Relaxed surfaces of Ni2PtB3 (Cmcm)

Miller indices refer to the conventional cell with roughly a = 3.0 Å, b = 22.6 Å, c = 3.0 Å. A slab's termination, or an adsorbate's site, needn't be the most stable one. Unless it was free, the lattice is the bulk crystal's, which may come from another functional.

A (131) slab (30 B, 20 Ni and 10 Pt atoms), relaxed in r2SCAN:
60
Lattice="4.3184 0 0 -1.0164 11.9396 0 0 0 23.4423" pbc="T T F"
Pt 1.829 8.304 6.928
B 1.775 6.011 7.049
B -0.281 8.723 6.953
Pt -0.292 6.566 7.076
B 0.534 2.011 7.423
B 2.898 10.09 7.375
Ni 2.793 2.537 7.581
B 2.774 4.671 7.637
Ni 0.621 10.54 7.632
Ni 0.662 4.004 7.801
Ni 3.873 0.171 7.936
B 1.656 0.754 7.936
B 3.854 5.304 8.996
B 2.71 1.422 9.266
Pt 1.764 6.034 9.35
B 0.658 9.637 9.389
Ni 0.56 2.035 9.488
Ni 2.705 10.171 9.558
Pt -0.434 7.801 9.749
Ni 2.687 3.476 9.93
B 0.58 4.07 9.944
Ni 0.571 11.633 9.933
B 1.728 8.318 10.037
B 3.788 0.247 10.079
B 1.641 4.736 11.333
B 0.547 0.905 11.356
Pt 3.834 5.415 11.435
B 2.786 9.063 11.368
Ni 2.707 1.44 11.476
Ni 0.641 9.632 11.573
Ni 0.544 2.893 11.87
Pt 1.67 7.11 12.007
Ni 2.796 11.085 11.967
B 2.718 3.462 12.074
B -0.456 7.789 12.11
B 0.638 11.62 12.086
B 2.732 0.338 13.363
B 3.776 4.207 13.405
Ni 0.614 0.892 13.51
B 0.605 8.455 13.499
Ni 2.816 9.049 13.513
Pt 1.619 4.724 13.694
Ni 2.799 2.354 13.885
Ni 0.625 10.491 13.954
B 0.527 2.888 14.054
Pt 3.739 6.491 14.092
B 2.793 11.103 14.176
B 1.649 7.221 14.446
Ni 2.647 0.414 15.506
B -0.471 11.772 15.506
Ni 0.523 8.521 15.641
Ni 0.564 1.985 15.81
B 2.729 7.854 15.805
Ni 2.71 9.988 15.862
B 0.651 10.514 16.019
B 2.606 2.435 16.068
Pt 1.477 5.959 16.367
B 3.728 6.514 16.393
B 1.466 3.802 16.489
Pt 3.674 4.221 16.514

A (131) slab with H added as an adsorbate (60 B, 1 H, 40 Ni and 20 Pt atoms), relaxed in r2SCAN with the first 60 atoms held:
121
Lattice="8.6368 0 0 -1.0164 11.9396 0 0 0 23.4423" pbc="T T F"
Pt 1.829 8.304 5.678
Pt 6.148 8.304 5.678
B -0.281 8.723 5.703
B 4.038 8.723 5.703
B 1.775 6.011 5.799
B 6.094 6.011 5.799
Pt -0.292 6.566 5.826
Pt 4.027 6.566 5.826
B 2.898 10.09 6.125
B 7.216 10.09 6.125
B 0.534 2.011 6.173
B 4.853 2.011 6.173
Ni 2.793 2.537 6.331
Ni 7.112 2.537 6.331
B 2.774 4.671 6.387
B 7.093 4.671 6.387
Ni 0.621 10.54 6.382
Ni 4.939 10.54 6.382
Ni 0.662 4.004 6.551
Ni 4.98 4.004 6.551
Ni 3.873 0.171 6.686
Ni 8.191 0.171 6.686
B 1.656 0.754 6.686
B 5.975 0.754 6.686
B 3.854 5.304 7.746
B 8.173 5.304 7.746
B 2.71 1.422 8.016
B 7.029 1.422 8.016
Pt 1.764 6.034 8.1
Pt 6.083 6.034 8.1
B 0.658 9.637 8.139
B 4.976 9.637 8.139
Ni 0.56 2.035 8.238
Ni 4.878 2.035 8.238
Ni 2.705 10.171 8.308
Ni 7.023 10.171 8.308
Pt -0.434 7.801 8.499
Pt 3.884 7.801 8.499
Ni 2.687 3.476 8.68
Ni 7.006 3.476 8.68
B 0.58 4.07 8.694
B 4.899 4.07 8.694
Ni 0.571 11.633 8.683
Ni 4.889 11.633 8.683
B 3.788 0.247 8.829
B 8.106 0.247 8.829
B 1.728 8.318 8.787
B 6.046 8.318 8.787
B 0.547 0.905 10.106
B 4.865 0.905 10.106
B 1.641 4.736 10.083
B 5.959 4.736 10.083
B 2.786 9.063 10.118
B 7.104 9.063 10.118
Ni 2.707 1.44 10.226
Ni 7.025 1.44 10.226
Pt 3.834 5.415 10.185
Pt 8.152 5.415 10.185
Ni 0.641 9.632 10.323
Ni 4.959 9.632 10.323
Ni 0.536 2.893 10.61
Ni 4.87 2.892 10.614
Ni 2.806 11.098 10.7
Ni 7.121 11.081 10.726
B 2.74 3.444 10.808
B 7.033 3.468 10.823
Pt 1.661 7.14 10.828
Pt 5.98 7.106 10.763
B 0.644 11.629 10.831
B 4.967 11.623 10.829
B -0.458 7.806 10.85
B 3.831 7.76 10.891
B 2.755 0.329 12.114
B 7.069 0.352 12.108
B 3.82 4.161 12.126
B 8.122 4.204 12.141
B 0.638 8.504 12.247
B 4.913 8.472 12.216
Ni 2.797 9.089 12.222
Ni 0.632 0.896 12.256
Ni 4.948 0.894 12.253
Ni 7.139 9.051 12.282
Pt 1.698 4.693 12.37
Pt 5.97 4.755 12.452
Ni 2.84 2.327 12.643
Ni 7.123 2.362 12.627
Ni 0.658 10.508 12.691
Ni 4.964 10.519 12.665
B 0.548 2.91 12.8
B 4.883 2.897 12.814
Pt -0.473 6.556 12.759
Pt 3.729 6.601 12.93
B 2.825 11.078 12.924
B 7.144 11.111 12.92
B 6.014 7.107 13.121
Ni 7.017 0.425 14.243
B 3.897 11.722 14.238
B -0.39 11.768 14.246
Ni 2.701 0.376 14.257
Ni 0.591 8.503 14.344
Ni 5.125 8.574 14.287
Ni 0.615 1.971 14.542
B 2.618 7.782 14.516
B 7.137 7.903 14.49
Ni 4.895 1.957 14.56
Ni 2.852 9.851 14.639
Ni 7.149 10.03 14.616
B 0.716 10.467 14.747
B 5.069 10.529 14.748
B 2.653 2.408 14.812
B 6.925 2.408 14.802
Pt 1.458 5.894 14.92
B -0.544 6.511 15.022
B 1.49 3.765 15.149
Pt 5.856 6.016 15.102
B 5.796 3.808 15.205
Pt 3.722 4.232 15.213
Pt 7.973 4.185 15.197
B 3.661 6.487 15.211
B 3.713 8.151 15.793
H 3.728 8.467 16.938

A (131) slab with H added as an adsorbate (60 B, 1 H, 40 Ni and 20 Pt atoms), relaxed in r2SCAN with the first 60 atoms held:
121
Lattice="8.6368 0 0 -1.0164 11.9396 0 0 0 23.4423" pbc="T T F"
Pt 1.829 8.304 5.678
Pt 6.148 8.304 5.678
B -0.281 8.723 5.703
B 4.038 8.723 5.703
B 1.775 6.011 5.799
B 6.094 6.011 5.799
Pt -0.292 6.566 5.826
Pt 4.027 6.566 5.826
B 2.898 10.09 6.125
B 7.216 10.09 6.125
B 0.534 2.011 6.173
B 4.853 2.011 6.173
Ni 2.793 2.537 6.331
Ni 7.112 2.537 6.331
B 2.774 4.671 6.387
B 7.093 4.671 6.387
Ni 0.621 10.54 6.382
Ni 4.939 10.54 6.382
Ni 0.662 4.004 6.551
Ni 4.98 4.004 6.551
Ni 3.873 0.171 6.686
Ni 8.191 0.171 6.686
B 1.656 0.754 6.686
B 5.975 0.754 6.686
B 3.854 5.304 7.746
B 8.173 5.304 7.746
B 2.71 1.422 8.016
B 7.029 1.422 8.016
Pt 1.764 6.034 8.1
Pt 6.083 6.034 8.1
B 0.658 9.637 8.139
B 4.976 9.637 8.139
Ni 0.56 2.035 8.238
Ni 4.878 2.035 8.238
Ni 2.705 10.171 8.308
Ni 7.023 10.171 8.308
Pt -0.434 7.801 8.499
Pt 3.884 7.801 8.499
Ni 2.687 3.476 8.68
Ni 7.006 3.476 8.68
B 0.58 4.07 8.694
B 4.899 4.07 8.694
Ni 0.571 11.633 8.683
Ni 4.889 11.633 8.683
B 3.788 0.247 8.829
B 8.106 0.247 8.829
B 1.728 8.318 8.787
B 6.046 8.318 8.787
B 0.547 0.905 10.106
B 4.865 0.905 10.106
B 1.641 4.736 10.083
B 5.959 4.736 10.083
B 2.786 9.063 10.118
B 7.104 9.063 10.118
Ni 2.707 1.44 10.226
Ni 7.025 1.44 10.226
Pt 3.834 5.415 10.185
Pt 8.152 5.415 10.185
Ni 0.641 9.632 10.323
Ni 4.959 9.632 10.323
Ni 0.549 2.895 10.623
Ni 4.866 2.894 10.619
Pt 5.985 7.114 10.749
Ni 2.798 11.081 10.725
Ni 7.119 11.09 10.722
B 2.716 3.471 10.816
B 7.039 3.46 10.823
Pt 1.665 7.128 10.772
B 0.639 11.616 10.842
B 4.957 11.621 10.836
B -0.455 7.792 10.861
B 3.862 7.799 10.865
B 2.736 0.349 12.112
B 7.053 0.342 12.112
B 3.775 4.221 12.153
B 8.101 4.205 12.157
B 4.938 8.459 12.242
Ni 0.629 0.885 12.261
Ni 4.927 0.894 12.256
B 0.614 8.476 12.272
Ni 2.826 9.043 12.284
Ni 7.159 9.054 12.261
Pt 5.937 4.711 12.437
Pt 1.618 4.741 12.457
Ni 2.801 2.382 12.599
Ni 7.125 2.351 12.634
Ni 4.969 10.49 12.7
B 0.536 2.887 12.804
B 4.84 2.892 12.804
Pt 3.757 6.485 12.829
Pt 8.037 6.479 12.805
Ni 0.685 10.495 12.767
B 2.793 11.097 12.928
B 7.12 11.121 12.935
B 1.639 7.158 13.205
B 5.974 7.208 13.188
Ni 2.676 0.481 14.201
B 3.853 11.795 14.247
Ni 6.939 0.409 14.254
B -0.457 11.733 14.252
Ni 0.486 8.454 14.353
Ni 4.852 8.497 14.38
B 2.75 7.819 14.51
Ni 0.565 1.986 14.556
Ni 4.899 1.986 14.556
B 7.045 7.847 14.555
Ni 2.788 9.966 14.609
Ni 6.986 9.972 14.601
B 2.608 2.444 14.808
B 6.934 2.428 14.817
B 4.926 10.496 14.772
B 0.588 10.537 14.89
Pt 1.489 5.947 15.137
Pt 5.813 5.958 15.123
B 3.74 6.493 15.139
B 8.063 6.511 15.127
B 1.473 3.799 15.239
B 5.801 3.799 15.239
Pt 3.695 4.216 15.257
Pt 7.999 4.217 15.271
H 1.305 10.26 15.865

A (131) slab (60 B, 40 Ni and 20 Pt atoms), relaxed in r2SCAN with the first 60 atoms held:
120
Lattice="8.6368 0 0 -1.0164 11.9396 0 0 0 23.4423" pbc="T T F"
Pt 1.829 8.304 5.678
Pt 6.148 8.304 5.678
B -0.281 8.723 5.703
B 4.038 8.723 5.703
B 1.775 6.011 5.799
B 6.094 6.011 5.799
Pt -0.292 6.566 5.826
Pt 4.027 6.566 5.826
B 2.898 10.09 6.125
B 7.216 10.09 6.125
B 0.534 2.011 6.173
B 4.853 2.011 6.173
Ni 2.793 2.537 6.331
Ni 7.112 2.537 6.331
B 2.774 4.671 6.387
B 7.093 4.671 6.387
Ni 0.621 10.54 6.382
Ni 4.939 10.54 6.382
Ni 0.662 4.004 6.551
Ni 4.98 4.004 6.551
Ni 3.873 0.171 6.686
Ni 8.191 0.171 6.686
B 1.656 0.754 6.686
B 5.975 0.754 6.686
B 3.854 5.304 7.746
B 8.173 5.304 7.746
B 2.71 1.422 8.016
B 7.029 1.422 8.016
Pt 1.764 6.034 8.1
Pt 6.083 6.034 8.1
B 0.658 9.637 8.139
B 4.976 9.637 8.139
Ni 0.56 2.035 8.238
Ni 4.878 2.035 8.238
Ni 2.705 10.171 8.308
Ni 7.023 10.171 8.308
Pt -0.434 7.801 8.499
Pt 3.884 7.801 8.499
Ni 2.687 3.476 8.68
Ni 7.006 3.476 8.68
B 0.58 4.07 8.694
B 4.899 4.07 8.694
Ni 0.571 11.633 8.683
Ni 4.889 11.633 8.683
B 3.788 0.247 8.829
B 8.106 0.247 8.829
B 1.728 8.318 8.787
B 6.046 8.318 8.787
B 0.547 0.905 10.106
B 4.865 0.905 10.106
B 1.641 4.736 10.083
B 5.959 4.736 10.083
B 2.786 9.063 10.118
B 7.104 9.063 10.118
Ni 2.707 1.44 10.226
Ni 7.025 1.44 10.226
Pt 3.834 5.415 10.185
Pt 8.152 5.415 10.185
Ni 0.641 9.632 10.323
Ni 4.959 9.632 10.323
Ni 0.544 2.901 10.611
Ni 4.875 2.901 10.628
Ni 2.796 11.114 10.687
Ni 7.13 11.097 10.704
B 2.735 3.463 10.831
B 7.044 3.468 10.833
Pt 5.975 7.117 10.77
B 0.649 11.623 10.833
B 4.959 11.633 10.817
Pt 1.651 7.117 10.87
B 3.824 7.733 10.852
B -0.458 7.785 10.853
B 2.749 0.312 12.132
B 7.066 0.356 12.091
B 3.829 4.152 12.15
B 8.154 4.19 12.14
B 4.924 8.554 12.142
Ni 0.636 0.889 12.248
Ni 4.923 0.882 12.249
Ni 2.802 9.109 12.154
Ni 7.155 9.083 12.219
B 0.655 8.475 12.287
Pt 1.729 4.707 12.445
Pt 5.982 4.706 12.503
Ni 2.821 2.319 12.644
Ni 7.149 2.344 12.632
Ni 4.959 10.54 12.633
Ni 0.673 10.473 12.71
B 0.58 2.902 12.818
Pt -0.496 6.549 12.769
B 4.865 2.86 12.851
Pt 3.877 6.675 12.864
B 7.126 11.097 12.889
B 2.792 11.04 12.97
B 6.057 6.805 13.314
Ni 5.312 8.571 14.133
Ni 6.964 0.377 14.23
B 3.861 11.639 14.25
B -0.454 11.766 14.245
Ni 2.592 0.331 14.258
Ni 0.561 8.483 14.398
B 7.146 7.826 14.548
Ni 0.454 1.913 14.551
Ni 4.78 1.856 14.573
Ni 3.081 9.612 14.584
Ni 7.184 10.011 14.587
B 5.085 10.492 14.721
B 2.484 2.295 14.849
B 6.769 2.315 14.803
B 0.585 10.428 14.751
B 2.342 7.61 14.927
Pt 1.247 5.716 15.134
B 7.919 6.399 15.092
B 3.974 7.703 15.13
B 1.28 3.633 15.217
Pt 5.593 5.952 15.243
B 5.626 3.69 15.265
Pt 3.552 4.049 15.313
Pt 7.739 4.099 15.251
B 3.32 6.187 15.277

A (131) slab with S added as an adsorbate (60 B, 40 Ni, 20 Pt and 1 S atoms), relaxed in r2SCAN with the first 60 atoms held:
121
Lattice="8.6368 0 0 -1.0164 11.9396 0 0 0 23.4423" pbc="T T F"
Pt 1.829 8.304 5.678
Pt 6.148 8.304 5.678
B -0.281 8.723 5.703
B 4.038 8.723 5.703
B 1.775 6.011 5.799
B 6.094 6.011 5.799
Pt -0.292 6.566 5.826
Pt 4.027 6.566 5.826
B 2.898 10.09 6.125
B 7.216 10.09 6.125
B 0.534 2.011 6.173
B 4.853 2.011 6.173
Ni 2.793 2.537 6.331
Ni 7.112 2.537 6.331
B 2.774 4.671 6.387
B 7.093 4.671 6.387
Ni 0.621 10.54 6.382
Ni 4.939 10.54 6.382
Ni 0.662 4.004 6.551
Ni 4.98 4.004 6.551
Ni 3.873 0.171 6.686
Ni 8.191 0.171 6.686
B 1.656 0.754 6.686
B 5.975 0.754 6.686
B 3.854 5.304 7.746
B 8.173 5.304 7.746
B 2.71 1.422 8.016
B 7.029 1.422 8.016
Pt 1.764 6.034 8.1
Pt 6.083 6.034 8.1
B 0.658 9.637 8.139
B 4.976 9.637 8.139
Ni 0.56 2.035 8.238
Ni 4.878 2.035 8.238
Ni 2.705 10.171 8.308
Ni 7.023 10.171 8.308
Pt -0.434 7.801 8.499
Pt 3.884 7.801 8.499
Ni 2.687 3.476 8.68
Ni 7.006 3.476 8.68
B 0.58 4.07 8.694
B 4.899 4.07 8.694
Ni 0.571 11.633 8.683
Ni 4.889 11.633 8.683
B 3.788 0.247 8.829
B 8.106 0.247 8.829
B 1.728 8.318 8.787
B 6.046 8.318 8.787
B 0.547 0.905 10.106
B 4.865 0.905 10.106
B 1.641 4.736 10.083
B 5.959 4.736 10.083
B 2.786 9.063 10.118
B 7.104 9.063 10.118
Ni 2.707 1.44 10.226
Ni 7.025 1.44 10.226
Pt 3.834 5.415 10.185
Pt 8.152 5.415 10.185
Ni 0.641 9.632 10.323
Ni 4.959 9.632 10.323
Ni 0.54 2.888 10.616
Ni 4.862 2.899 10.606
Ni 2.802 11.087 10.717
Ni 7.128 11.088 10.72
B 2.72 3.467 10.812
B 7.05 3.456 10.809
Pt 1.661 7.135 10.803
Pt 5.997 7.126 10.752
B 0.64 11.609 10.849
B 4.96 11.623 10.83
B -0.449 7.827 10.926
B 3.836 7.753 10.876
B 2.72 0.336 12.117
B 7.061 0.358 12.096
B 3.801 4.231 12.14
B 8.138 4.208 12.137
B 4.941 8.499 12.22
Ni 0.635 0.882 12.262
Ni 4.944 0.915 12.25
B 0.597 8.471 12.267
Ni 2.873 9.059 12.278
Ni 7.099 9.078 12.277
Pt 1.643 4.721 12.422
Pt 6.014 4.697 12.428
Ni 2.836 2.376 12.592
Ni 7.16 2.362 12.613
Ni 4.974 10.527 12.688
B 0.558 2.889 12.794
B 4.862 2.916 12.789
Pt -0.546 6.55 12.818
Pt 3.831 6.47 12.756
Ni 0.657 10.473 12.883
B 2.787 11.142 12.922
B 7.106 11.12 12.921
B 5.984 7.19 13.148
B 1.41 8.414 13.752
Ni 2.624 0.507 14.202
Ni 6.906 0.463 14.244
B 3.836 11.842 14.242
Ni 4.886 8.512 14.317
B -0.546 11.801 14.271
B 2.823 7.832 14.448
B 6.932 7.886 14.51
Ni 0.502 2.016 14.552
Ni 4.854 2.012 14.551
Ni 2.873 10.006 14.606
Ni 6.895 10.046 14.616
B 2.535 2.459 14.769
B 6.893 2.45 14.808
B 4.914 10.54 14.769
Pt 1.426 6.059 14.969
B 3.695 6.508 15.043
B 1.423 3.874 15.128
Pt 5.763 5.936 15.082
B 7.944 6.507 15.143
B 5.738 3.809 15.198
Pt 3.598 4.25 15.152
Pt 7.961 4.256 15.207
B 0.343 10.698 15.152
Ni 0.071 8.411 15.286
S 1.358 9.893 16.369

A (131) slab with S added as an adsorbate (60 B, 40 Ni, 20 Pt and 1 S atoms), relaxed in r2SCAN with the first 60 atoms held:
121
Lattice="8.6368 0 0 -1.0164 11.9396 0 0 0 23.4423" pbc="T T F"
Pt 1.829 8.304 5.678
Pt 6.148 8.304 5.678
B -0.281 8.723 5.703
B 4.038 8.723 5.703
B 1.775 6.011 5.799
B 6.094 6.011 5.799
Pt -0.292 6.566 5.826
Pt 4.027 6.566 5.826
B 2.898 10.09 6.125
B 7.216 10.09 6.125
B 0.534 2.011 6.173
B 4.853 2.011 6.173
Ni 2.793 2.537 6.331
Ni 7.112 2.537 6.331
B 2.774 4.671 6.387
B 7.093 4.671 6.387
Ni 0.621 10.54 6.382
Ni 4.939 10.54 6.382
Ni 0.662 4.004 6.551
Ni 4.98 4.004 6.551
Ni 3.873 0.171 6.686
Ni 8.191 0.171 6.686
B 1.656 0.754 6.686
B 5.975 0.754 6.686
B 3.854 5.304 7.746
B 8.173 5.304 7.746
B 2.71 1.422 8.016
B 7.029 1.422 8.016
Pt 1.764 6.034 8.1
Pt 6.083 6.034 8.1
B 0.658 9.637 8.139
B 4.976 9.637 8.139
Ni 0.56 2.035 8.238
Ni 4.878 2.035 8.238
Ni 2.705 10.171 8.308
Ni 7.023 10.171 8.308
Pt -0.434 7.801 8.499
Pt 3.884 7.801 8.499
Ni 2.687 3.476 8.68
Ni 7.006 3.476 8.68
B 0.58 4.07 8.694
B 4.899 4.07 8.694
Ni 0.571 11.633 8.683
Ni 4.889 11.633 8.683
B 3.788 0.247 8.829
B 8.106 0.247 8.829
B 1.728 8.318 8.787
B 6.046 8.318 8.787
B 0.547 0.905 10.106
B 4.865 0.905 10.106
B 1.641 4.736 10.083
B 5.959 4.736 10.083
B 2.786 9.063 10.118
B 7.104 9.063 10.118
Ni 2.707 1.44 10.226
Ni 7.025 1.44 10.226
Pt 3.834 5.415 10.185
Pt 8.152 5.415 10.185
Ni 0.641 9.632 10.323
Ni 4.959 9.632 10.323
Ni 0.545 2.891 10.612
Ni 4.873 2.896 10.627
Ni 2.801 11.104 10.684
Ni 7.12 11.096 10.711
B 2.726 3.456 10.816
B 7.025 3.473 10.822
Pt 1.642 7.121 10.827
Pt 6.007 7.152 10.772
B 3.871 7.732 10.805
B 0.636 11.607 10.845
B 4.96 11.625 10.822
B -0.42 7.804 10.942
B 2.735 0.311 12.112
B 7.054 0.358 12.092
Ni 0.626 0.894 12.248
B 3.788 4.196 12.156
B 8.074 4.198 12.155
B 4.971 8.494 12.198
Ni 2.899 9.1 12.165
Ni 7.216 9.083 12.239
Ni 4.933 0.874 12.254
Pt 1.653 4.678 12.4
B 0.688 8.43 12.431
Pt 5.883 4.722 12.509
Ni 2.834 2.345 12.608
Ni 7.081 2.357 12.634
Ni 5.013 10.495 12.671
B 0.5 2.904 12.808
B 4.839 2.858 12.818
Pt 7.984 6.44 12.841
Pt 3.772 6.577 12.83
Ni 0.647 10.493 12.799
B 2.809 11.081 12.917
B 7.131 11.113 12.884
B 5.869 6.656 13.535
B 1.927 7.894 13.575
Ni 2.682 0.433 14.189
Ni 6.965 0.398 14.236
B 3.865 11.732 14.231
B -0.503 11.782 14.231
Ni 5.037 8.434 14.271
Ni 0.605 1.945 14.537
Ni 0.185 8.366 14.52
Ni 4.912 1.92 14.57
B 6.932 7.702 14.566
Ni 2.964 9.803 14.581
Ni 6.947 10.014 14.564
B 3.061 7.608 14.743
B 4.973 10.474 14.746
B 2.64 2.368 14.813
B 6.978 2.358 14.852
Pt 1.499 5.918 14.965
B 0.395 10.619 15.015
B 8.039 6.36 15.129
B 1.53 3.748 15.202
Pt 8.09 4.105 15.317
B 3.844 6.283 15.343
B 5.829 3.641 15.377
Pt 3.722 4.106 15.387
Pt 5.892 5.746 15.461
S 1.252 9.625 16.177

A (131) slab (60 B, 40 Ni and 20 Pt atoms), relaxed in r2SCAN with the first 60 atoms held:
120
Lattice="8.6368 0 0 -1.0164 11.9396 0 0 0 23.4423" pbc="T T F"
Pt 1.829 8.304 5.678
Pt 6.148 8.304 5.678
B -0.281 8.723 5.703
B 4.038 8.723 5.703
B 1.775 6.011 5.799
B 6.094 6.011 5.799
Pt -0.292 6.566 5.826
Pt 4.027 6.566 5.826
B 2.898 10.09 6.125
B 7.216 10.09 6.125
B 0.534 2.011 6.173
B 4.853 2.011 6.173
Ni 2.793 2.537 6.331
Ni 7.112 2.537 6.331
B 2.774 4.671 6.387
B 7.093 4.671 6.387
Ni 0.621 10.54 6.382
Ni 4.939 10.54 6.382
Ni 0.662 4.004 6.551
Ni 4.98 4.004 6.551
Ni 3.873 0.171 6.686
Ni 8.191 0.171 6.686
B 1.656 0.754 6.686
B 5.975 0.754 6.686
B 3.854 5.304 7.746
B 8.173 5.304 7.746
B 2.71 1.422 8.016
B 7.029 1.422 8.016
Pt 1.764 6.034 8.1
Pt 6.083 6.034 8.1
B 0.658 9.637 8.139
B 4.976 9.637 8.139
Ni 0.56 2.035 8.238
Ni 4.878 2.035 8.238
Ni 2.705 10.171 8.308
Ni 7.023 10.171 8.308
Pt -0.434 7.801 8.499
Pt 3.884 7.801 8.499
Ni 2.687 3.476 8.68
Ni 7.006 3.476 8.68
B 0.58 4.07 8.694
B 4.899 4.07 8.694
Ni 0.571 11.633 8.683
Ni 4.889 11.633 8.683
B 3.788 0.247 8.829
B 8.106 0.247 8.829
B 1.728 8.318 8.787
B 6.046 8.318 8.787
B 0.547 0.905 10.106
B 4.865 0.905 10.106
B 1.641 4.736 10.083
B 5.959 4.736 10.083
B 2.786 9.063 10.118
B 7.104 9.063 10.118
Ni 2.707 1.44 10.226
Ni 7.025 1.44 10.226
Pt 3.834 5.415 10.185
Pt 8.152 5.415 10.185
Ni 0.641 9.632 10.323
Ni 4.959 9.632 10.323
Ni 0.538 2.891 10.615
Ni 4.862 2.903 10.608
Ni 2.809 11.092 10.711
Ni 7.128 11.093 10.709
B 2.718 3.471 10.823
B 7.048 3.451 10.81
Pt 1.641 7.135 10.845
Pt 5.993 7.117 10.762
B 0.644 11.63 10.821
B 4.969 11.624 10.826
B 3.831 7.741 10.875
B -0.447 7.834 10.931
B 7.072 0.344 12.101
B 2.751 0.369 12.092
B 8.137 4.163 12.128
Ni 4.957 0.915 12.244
B 3.795 4.217 12.151
B 4.935 8.484 12.223
Ni 7.083 9.095 12.223
Ni 0.618 0.884 12.258
B 0.635 8.481 12.305
Ni 2.875 9.056 12.259
Pt 1.611 4.714 12.431
Pt 6.041 4.704 12.428
Ni 7.15 2.342 12.626
Ni 2.822 2.363 12.616
Ni 0.69 10.529 12.665
Ni 4.976 10.518 12.68
B 0.554 2.865 12.831
B 4.868 2.924 12.811
Pt 3.797 6.449 12.768
Pt -0.531 6.639 12.863
B 2.822 11.143 12.904
B 7.106 11.09 12.934
B 5.972 7.165 13.152
B 1.367 8.912 13.899
Ni 2.596 0.419 14.201
Ni 6.927 0.398 14.245
Ni 4.837 8.455 14.307
B -0.462 11.64 14.288
B 3.858 11.807 14.257
Ni 4.838 1.946 14.55
B 2.636 7.845 14.47
Ni 0.469 1.913 14.574
B 6.853 7.778 14.629
Ni 6.891 9.941 14.641
Ni 2.944 10.026 14.593
B 0.432 10.228 14.703
B 2.485 2.354 14.792
B 6.854 2.359 14.826
B 4.938 10.491 14.762
Pt 1.369 5.924 15.016
B 3.549 6.48 15.003
B 1.361 3.753 15.133
Pt 3.529 4.145 15.14
Pt 5.654 5.863 15.085
B 5.684 3.736 15.192
Pt 7.89 4.172 15.218
B 7.863 6.36 15.219
Ni 0.032 8.239 15.162

A (131) slab with H added as an adsorbate (60 B, 1 H, 40 Ni and 20 Pt atoms), relaxed in r2SCAN with the first 60 atoms held:
121
Lattice="8.6368 0 0 -1.0164 11.9396 0 0 0 23.4423" pbc="T T F"
Pt 1.829 8.304 5.678
Pt 6.148 8.304 5.678
B -0.281 8.723 5.703
B 4.038 8.723 5.703
B 1.775 6.011 5.799
B 6.094 6.011 5.799
Pt -0.292 6.566 5.826
Pt 4.027 6.566 5.826
B 2.898 10.09 6.125
B 7.216 10.09 6.125
B 0.534 2.011 6.173
B 4.853 2.011 6.173
Ni 2.793 2.537 6.331
Ni 7.112 2.537 6.331
B 2.774 4.671 6.387
B 7.093 4.671 6.387
Ni 0.621 10.54 6.382
Ni 4.939 10.54 6.382
Ni 0.662 4.004 6.551
Ni 4.98 4.004 6.551
Ni 3.873 0.171 6.686
Ni 8.191 0.171 6.686
B 1.656 0.754 6.686
B 5.975 0.754 6.686
B 3.854 5.304 7.746
B 8.173 5.304 7.746
B 2.71 1.422 8.016
B 7.029 1.422 8.016
Pt 1.764 6.034 8.1
Pt 6.083 6.034 8.1
B 0.658 9.637 8.139
B 4.976 9.637 8.139
Ni 0.56 2.035 8.238
Ni 4.878 2.035 8.238
Ni 2.705 10.171 8.308
Ni 7.023 10.171 8.308
Pt -0.434 7.801 8.499
Pt 3.884 7.801 8.499
Ni 2.687 3.476 8.68
Ni 7.006 3.476 8.68
B 0.58 4.07 8.694
B 4.899 4.07 8.694
Ni 0.571 11.633 8.683
Ni 4.889 11.633 8.683
B 3.788 0.247 8.829
B 8.106 0.247 8.829
B 1.728 8.318 8.787
B 6.046 8.318 8.787
B 0.547 0.905 10.106
B 4.865 0.905 10.106
B 1.641 4.736 10.083
B 5.959 4.736 10.083
B 2.786 9.063 10.118
B 7.104 9.063 10.118
Ni 2.707 1.44 10.226
Ni 7.025 1.44 10.226
Pt 3.834 5.415 10.185
Pt 8.152 5.415 10.185
Ni 0.641 9.632 10.323
Ni 4.959 9.632 10.323
Ni 0.536 2.887 10.609
Ni 4.854 2.906 10.618
Ni 2.814 11.094 10.709
Ni 7.129 11.082 10.718
B 7.055 3.443 10.794
B 2.725 3.475 10.813
Pt 5.99 7.148 10.784
Pt 1.63 7.154 10.822
B 0.651 11.629 10.814
B 4.975 11.626 10.822
B 3.831 7.736 10.895
B -0.475 7.857 10.993
B 7.085 0.343 12.1
B 2.766 0.378 12.082
B 3.831 4.245 12.146
B 8.171 4.163 12.101
Ni 0.645 0.888 12.249
Ni 4.987 0.928 12.234
B 4.95 8.485 12.233
B 0.677 8.484 12.334
Ni 2.881 9.067 12.255
Ni 7.025 9.08 12.289
Pt 1.627 4.735 12.407
Pt 6.096 4.702 12.391
Ni 7.208 2.34 12.615
Ni 2.862 2.378 12.6
Ni 0.687 10.543 12.645
Pt 3.883 6.486 12.739
Ni 4.974 10.535 12.673
B 0.588 2.868 12.82
B 4.897 2.959 12.84
Pt -0.49 6.695 12.895
B 7.119 11.088 12.93
B 2.845 11.165 12.895
B 1.413 8.976 13.907
Ni 2.623 0.438 14.19
Ni 6.973 0.411 14.245
B 6.877 7.922 14.15
Ni 4.874 8.483 14.295
B -0.442 11.652 14.29
B 3.899 11.834 14.252
Ni 4.911 1.937 14.539
B 2.669 7.922 14.459
Ni 0.495 1.917 14.564
Ni 2.965 10.085 14.59
B 2.502 2.369 14.749
Ni 6.917 9.968 14.652
B 0.509 10.273 14.685
B 6.907 2.374 14.801
Pt 3.587 4.185 14.81
B 4.962 10.514 14.758
B 3.627 6.587 14.916
B 1.408 3.79 15.005
B 5.753 3.793 14.97
Pt 5.699 5.949 14.981
Pt 1.433 5.966 14.961
Pt 7.94 4.224 15.089
Ni 0.031 8.232 15.121
B 7.909 6.392 15.28
B 6.819 7.699 15.891
H 6.444 8.076 16.952
